Relaxed structures from a DFT study of gaseous CoCp(CO)(PH3); name: carbonyl(cyclopentadienyl)(phosphine)cobalt

They can include metastable forms and fragments. An ion may have rearranged or come apart. Learned potentials proposed many of the starting structures.

The neutral form of CoCp(CO)(PH3) (6 C, 1 Co, 8 H, 1 O and 1 P atoms, singlet), relaxed in ωB97X-D3(BJ):
17
pbc="F F F"
Co 0.263 0.212 -0.342
C -0.944 -0.654 1.084
C -1.513 -0.917 -0.203
C -0.528 -1.601 -0.954
C 0.623 -1.824 -0.107
C 0.352 -1.267 1.161
H -1.444 -0.131 1.901
H -2.499 -0.61 -0.548
H -0.619 -1.922 -1.991
H 1.537 -2.337 -0.406
H 1.015 -1.263 2.025
C 1.236 0.707 -1.683
O 1.882 1.042 -2.575
P 0.186 2.155 0.45
H -1.065 2.801 0.595
H 0.648 2.39 1.768
H 0.869 3.22 -0.175

The cation of CoCp(CO)(PH3) (6 C, 1 Co, 8 H, 1 O and 1 P atoms, charge +1, doublet), relaxed in ωB97X-D3(BJ):
17
pbc="F F F"
Co 0.523 0.196 -0.094
C -0.818 -0.706 1.185
C -1.427 -0.669 -0.134
C -0.6 -1.38 -1.006
C 0.534 -1.875 -0.238
C 0.341 -1.524 1.12
H -1.239 -0.266 2.091
H -2.349 -0.151 -0.398
H -0.753 -1.52 -2.076
H 1.352 -2.477 -0.634
H 1.014 -1.755 1.946
C 1.668 0.526 -1.487
O 2.341 0.694 -2.377
P -0.028 2.278 0.404
H -1.336 2.482 0.872
H 0.721 2.889 1.428
H 0.057 3.258 -0.6

The anion of CoCp(CO)(PH3) (6 C, 1 Co, 8 H, 1 O and 1 P atoms, charge -1, doublet), relaxed in ωB97X-D3(BJ):
17
pbc="F F F"
Co 0.412 0.264 -0.393
C -0.98 -0.737 1.118
C -1.537 -0.886 -0.184
C -0.642 -1.694 -0.95
C 0.47 -2.017 -0.133
C 0.28 -1.401 1.141
H -1.417 -0.165 1.939
H -2.493 -0.486 -0.525
H -0.777 -1.982 -1.994
H 1.348 -2.588 -0.441
H 0.956 -1.467 1.995
C 1.59 0.745 -1.619
O 2.363 1.164 -2.4
P 0.164 2.265 0.408
H -1.086 2.971 0.452
H 0.482 2.654 1.753
H 0.867 3.359 -0.169

The neutral form of Co(CO)(PH3) (1 C, 1 Co, 3 H, 1 O and 1 P atoms, doublet), relaxed in ωB97X-D3(BJ):
7
pbc="F F F"
Co -0.066 -0.363 -0.818
C -0.082 -1.035 -2.431
O -0.083 -1.472 -3.49
P 0.031 0.508 1.203
H -0.166 1.893 1.378
H 1.221 0.398 1.949
H -0.855 0.071 2.209

The cation of Co(CO)(PH3) (1 C, 1 Co, 3 H, 1 O and 1 P atoms, charge +1, triplet), relaxed in ωB97X-D3(BJ):
7
pbc="F F F"
Co -0.06 -0.244 -0.851
C -0.162 -0.789 -2.688
O -0.218 -1.108 -3.76
P 0.08 0.403 1.369
H 0.161 1.78 1.626
H 1.18 -0.075 2.097
H -0.982 0.032 2.207
